Relaxed structures: C2/m In2Si2O7(110) on Fd-3m Si(111)

3 cells of In2Si2O7(110) on 6 of Si(111), with [1-1-2] along [10-1]; the film is strained by +2.6% and −1.9% in the plane and −0.3% along its normal. The learned potential PET-MAD placed the film on the substrate, for up to three pairs of terminations. DFT then relaxed up to 6 Å on each side of the interface, with the rest of the substrate held and the rest of the film rigid, and the same atoms of each slab alone.

The interface (6 H, 24 In, 84 O and 120 Si atoms), relaxed in r2SCAN+rVV10:
234
Lattice="-7.6806 0 0 1.9202 -9.9774 0 0 0 60.48" pbc="T T F"
H -5.749 -9.972 7.399
H -1.909 -9.972 7.399
H -3.829 -6.646 7.399
H 0.012 -6.646 7.399
H -5.749 -3.32 7.399
H -1.909 -3.32 7.399
Si -5.752 -9.973 8.893
Si -1.912 -9.973 8.893
Si -3.832 -6.648 8.893
Si 0.009 -6.648 8.893
Si -5.752 -3.322 8.893
Si -1.912 -3.322 8.893
Si -3.833 -8.866 9.649
Si 0.008 -8.866 9.649
Si -5.753 -5.54 9.649
Si -1.913 -5.54 9.649
Si -3.833 -2.215 9.649
Si 0.008 -2.215 9.649
Si -3.831 -8.865 11.998
Si 0.009 -8.865 11.998
Si -5.751 -5.539 11.998
Si -1.911 -5.539 11.998
Si -3.831 -2.214 11.998
Si 0.009 -2.214 11.998
Si -5.751 -7.757 12.777
Si -1.911 -7.757 12.777
Si -3.831 -4.431 12.777
Si 0.01 -4.431 12.777
Si -5.751 -1.106 12.777
Si -1.911 -1.106 12.777
Si -5.76 -7.76 15.124
Si -1.92 -7.76 15.124
Si -3.84 -4.434 15.124
Si 0 -4.434 15.124
Si -5.76 -1.109 15.124
Si -1.92 -1.109 15.124
Si -3.84 -6.652 15.908
Si 0 -6.652 15.908
Si -5.76 -3.326 15.908
Si -1.92 -3.326 15.908
Si -3.84 0 15.908
Si 0 0 15.908
Si -3.84 -6.652 18.26
Si 0 -6.652 18.26
Si -5.76 -3.326 18.26
Si -1.92 -3.326 18.26
Si -3.84 0 18.26
Si 0 0 18.26
Si -3.84 -8.869 19.044
Si 0 -8.869 19.044
Si -5.76 -5.543 19.044
Si -1.92 -5.543 19.044
Si -3.84 -2.217 19.044
Si 0 -2.217 19.044
Si -3.84 -8.869 21.396
Si 0 -8.869 21.396
Si -5.76 -5.543 21.396
Si -1.92 -5.543 21.396
Si -3.84 -2.217 21.396
Si 0 -2.217 21.396
Si -5.76 -7.76 22.179
Si -1.92 -7.76 22.179
Si -3.84 -4.434 22.179
Si 0 -4.434 22.179
Si -5.76 -1.109 22.179
Si -1.92 -1.109 22.179
Si -5.76 -7.76 24.531
Si -1.92 -7.76 24.531
Si -3.84 -4.434 24.531
Si 0 -4.434 24.531
Si -5.76 -1.109 24.531
Si -1.92 -1.109 24.531
Si -3.84 -6.652 25.315
Si 0 -6.652 25.315
Si -5.76 -3.326 25.315
Si -1.92 -3.326 25.315
Si -3.84 0 25.315
Si 0 0 25.315
Si -1.874 -9.97 27.643
Si 0.015 -6.65 27.701
Si -3.842 -6.622 27.652
Si -5.829 -3.33 27.684
Si -1.938 -3.329 27.689
Si 0.001 -0.055 27.651
Si -3.83 -8.873 28.277
Si -3.899 -2.207 28.391
Si 0.058 -8.88 28.471
Si -5.744 -5.538 28.523
Si -1.923 -5.55 28.494
Si -0.051 -2.229 28.574
Si -3.799 -8.86 30.56
Si -3.998 -2.145 30.715
Si 0.07 -8.841 30.84
Si -1.96 -5.575 30.87
Si -5.632 -5.52 30.924
Si -0.122 -2.241 31.051
Si -1.939 -7.845 31.538
Si -5.584 -7.808 31.597
Si 0.014 -4.571 31.597
Si -2.148 -1.08 31.622
Si -5.896 -0.957 31.559
Si -3.75 -4.256 31.702
O -5.024 -8.063 33.187
O -5.896 -0.5 33.203
O -0.014 -4.737 33.276
O -3.5 -3.525 33.251
O -2.703 -1.005 33.3
In -1.339 -8.764 33.903
O 0.162 -7.354 33.921
In -4.015 -5.925 33.933
In 0.077 -2.436 33.972
Si -4.488 -9.255 34.173
Si -3.132 -2.316 34.278
Si 0.227 -5.872 34.456
O -5.733 -9.592 35.136
O -3.208 -8.843 35.098
O -5.982 -5.561 35.077
O -1.846 -2.652 35.181
O -4.41 -2.065 35.231
O -0.93 -5.528 35.537
O -0.57 -9.475 35.829
O -3.52 -6.019 35.99
O -6.856 -2.755 35.955
Si 0.963 -9.302 36.437
Si -5.356 -2.487 36.523
Si -2.06 -5.832 36.663
In -2.345 -9.286 37.074
In -5.473 -5.944 37.061
In -1.045 -2.67 37.121
O 1.195 -7.874 37.214
O -4.848 -3.81 37.322
O -1.702 -7.225 37.421
O -0.556 -0.556 37.433
O -5.247 -1.161 37.481
O -1.947 -4.554 37.666
O -0.85 -9.457 38.619
O -3.837 -8.823 38.602
O -4.05 -6.132 38.619
O 0.643 -5.497 38.602
O 0.43 -2.806 38.619
O -2.557 -2.171 38.602
In -0.343 -7.372 39.024
In -3.543 -4.046 39.024
In -6.743 -0.72 39.024
Si -3.719 -7.457 39.493
Si 0.761 -4.131 39.493
Si -2.439 -0.805 39.493
O -2.266 -7.326 40.228
O -5.466 -4 40.228
O -0.986 -0.674 40.228
O -4.857 -7.534 40.63
O -0.377 -4.208 40.63
O -3.577 -0.882 40.63
O 0.226 -7.741 41.024
O -2.974 -4.415 41.024
O -6.174 -1.09 41.024
Si -6.001 -7.611 41.76
Si -1.521 -4.285 41.76
Si -4.721 -0.96 41.76
In -1.698 -7.696 42.228
In -4.899 -4.37 42.228
In -0.418 -1.044 42.228
O -5.673 -8.936 42.635
O -1.193 -5.61 42.635
O -4.393 -2.285 42.635
O -2.684 -9.571 42.652
O -5.885 -6.245 42.652
O -1.404 -2.92 42.652
O -0.242 -7.869 43.782
O -3.23 -7.235 43.766
O -3.443 -4.544 43.782
O -6.43 -3.909 43.766
O -6.643 -1.218 43.782
O -1.95 -0.583 43.766
In -4.216 -9.11 44.188
In 0.264 -5.784 44.188
In -2.936 -2.458 44.188
Si 0.088 -9.194 44.657
Si -3.112 -5.868 44.657
Si -6.312 -2.543 44.657
O 1.542 -9.063 45.391
O -1.658 -5.738 45.391
O -4.859 -2.412 45.391
O -1.05 -9.271 45.793
O -4.25 -5.945 45.793
O 0.23 -2.62 45.793
O -3.647 -9.479 46.188
O 0.834 -6.153 46.188
O -2.367 -2.827 46.188
Si -2.194 -9.349 46.923
Si -5.394 -6.023 46.923
Si -0.914 -2.697 46.923
In -5.572 -9.433 47.392
In -1.091 -6.107 47.392
In -4.291 -2.782 47.392
O -2.077 -7.983 47.815
O -5.066 -7.348 47.799
O -5.277 -4.657 47.815
O -0.585 -4.022 47.799
O -0.797 -1.332 47.815
O -3.786 -0.696 47.799
O 0.567 -8.96 48.86
O -2.634 -5.635 48.86
O -5.834 -2.309 48.86
O -4.201 -9.598 49.032
O 0.28 -6.273 49.032
O -2.92 -2.947 49.032
In -3.596 -7.502 49.346
In -6.796 -4.176 49.346
In -2.316 -0.851 49.346
Si 0.664 -7.642 49.819
Si -2.537 -4.316 49.819
Si -5.737 -0.99 49.819
O -5.54 -7.413 50.474
O -1.06 -4.087 50.474
O -4.26 -0.761 50.474
O -0.41 -7.955 50.987
O -3.61 -4.629 50.987
O -6.811 -1.304 50.987
O -2.988 -7.604 51.412
O -6.188 -4.278 51.412
O -1.707 -0.952 51.412
Si -1.499 -7.681 52.171
Si -4.7 -4.355 52.171
Si -0.219 -1.029 52.171
In -4.881 -7.672 52.426
In -0.401 -4.346 52.426
In -3.601 -1.02 52.426
O -5.563 -9.585 52.873
O -1.083 -6.259 52.873
O -4.283 -2.933 52.873
O -1.616 -9.028 53.099
O -4.816 -5.702 53.099
O -0.336 -2.377 53.099

The strained slab of C2/m In2Si2O7(110) alone (24 In, 84 O and 24 Si atoms), relaxed in r2SCAN+rVV10:
132
Lattice="-7.6806 0 0 1.9202 -9.9774 0 0 0 33.6" pbc="T T F"
O -4.288 -7.786 6.919
O 0.192 -4.46 6.918
O -3.008 -1.135 6.919
O -0.351 -7.231 7.149
O -3.551 -3.906 7.149
O -6.751 -0.58 7.149
In -1.027 -9.145 7.579
In -4.227 -5.819 7.579
In 0.253 -2.493 7.579
Si -4.406 -9.135 7.845
Si 0.074 -5.809 7.845
Si -3.126 -2.483 7.845
O -2.914 -9.214 8.6
O -6.115 -5.888 8.6
O -1.634 -2.563 8.6
O -5.483 -8.854 9.037
O -1.003 -5.528 9.037
O -4.203 -2.202 9.037
O -0.364 -9.398 9.528
O -3.564 -6.073 9.528
O -6.764 -2.747 9.528
Si 1.112 -9.174 10.191
Si -2.088 -5.848 10.191
Si -5.288 -2.523 10.191
In -2.31 -9.317 10.662
In -5.51 -5.991 10.662
In -1.03 -2.665 10.662
O -1.712 -7.22 10.979
O -4.913 -3.894 10.979
O -0.432 -0.569 10.979
O 1.206 -7.857 11.155
O -1.995 -4.531 11.155
O -5.195 -1.205 11.155
O -0.844 -9.467 12.21
O -3.832 -8.832 12.193
O -4.045 -6.141 12.21
O 0.648 -5.506 12.193
O 0.436 -2.816 12.21
O -2.552 -2.181 12.193
In -0.338 -7.381 12.615
In -3.538 -4.056 12.615
In -6.738 -0.73 12.615
Si -3.714 -7.466 13.084
Si 0.766 -4.14 13.084
Si -2.434 -0.815 13.084
O -2.261 -7.335 13.819
O -5.461 -4.01 13.819
O -0.98 -0.684 13.819
O -4.852 -7.543 14.221
O -0.372 -4.217 14.221
O -3.572 -0.891 14.221
O 0.231 -7.751 14.615
O -2.969 -4.425 14.615
O -6.169 -1.099 14.615
Si -5.996 -7.621 15.351
Si -1.516 -4.295 15.351
Si -4.716 -0.969 15.351
In -1.693 -7.705 15.819
In -4.894 -4.379 15.819
In -0.413 -1.054 15.819
O -2.679 -9.581 16.242
O -5.668 -8.946 16.226
O -5.879 -6.255 16.242
O -1.188 -5.62 16.226
O -1.399 -2.929 16.242
O -4.388 -2.294 16.226
O -0.237 -7.879 17.373
O -3.225 -7.244 17.357
O -3.437 -4.553 17.373
O -6.425 -3.918 17.357
O -6.638 -1.227 17.373
O -1.945 -0.593 17.357
In -4.211 -9.119 17.779
In 0.27 -5.793 17.779
In -2.931 -2.467 17.779
Si 0.093 -9.204 18.248
Si -3.107 -5.878 18.248
Si -6.307 -2.552 18.248
O 1.547 -9.073 18.982
O -1.653 -5.747 18.982
O -4.853 -2.421 18.982
O -1.045 -9.281 19.384
O -4.245 -5.955 19.384
O 0.236 -2.629 19.384
O -3.642 -9.488 19.779
O 0.839 -6.163 19.779
O -2.361 -2.837 19.779
Si -2.189 -9.358 20.514
Si -5.389 -6.032 20.514
Si -0.908 -2.707 20.514
In -5.566 -9.443 20.983
In -1.086 -6.117 20.983
In -4.286 -2.791 20.983
O -2.072 -7.993 21.406
O -5.061 -7.357 21.39
O -5.272 -4.667 21.406
O -0.58 -4.032 21.39
O -0.792 -1.341 21.406
O -3.78 -0.706 21.39
O 0.572 -8.97 22.451
O -2.628 -5.644 22.451
O -5.829 -2.318 22.451
O -4.195 -9.608 22.623
O 0.285 -6.282 22.623
O -2.915 -2.956 22.623
In -3.591 -7.512 22.937
In -6.791 -4.186 22.937
In -2.31 -0.86 22.937
Si 0.669 -7.651 23.41
Si -2.531 -4.325 23.41
Si -5.732 -1 23.41
O -5.535 -7.423 24.065
O -1.055 -4.097 24.065
O -4.255 -0.771 24.065
O -0.405 -7.965 24.578
O -3.605 -4.639 24.578
O -6.805 -1.313 24.578
O -2.982 -7.613 25.003
O -6.183 -4.287 25.003
O -1.702 -0.962 25.003
Si -1.494 -7.69 25.762
Si -4.695 -4.364 25.762
Si -0.214 -1.038 25.762
In -4.876 -7.681 26.017
In -0.396 -4.355 26.017
In -3.596 -1.03 26.017
O -5.558 -9.594 26.463
O -1.078 -6.269 26.463
O -4.278 -2.943 26.463
O -1.611 -9.038 26.69
O -4.811 -5.712 26.69
O -0.331 -2.386 26.69
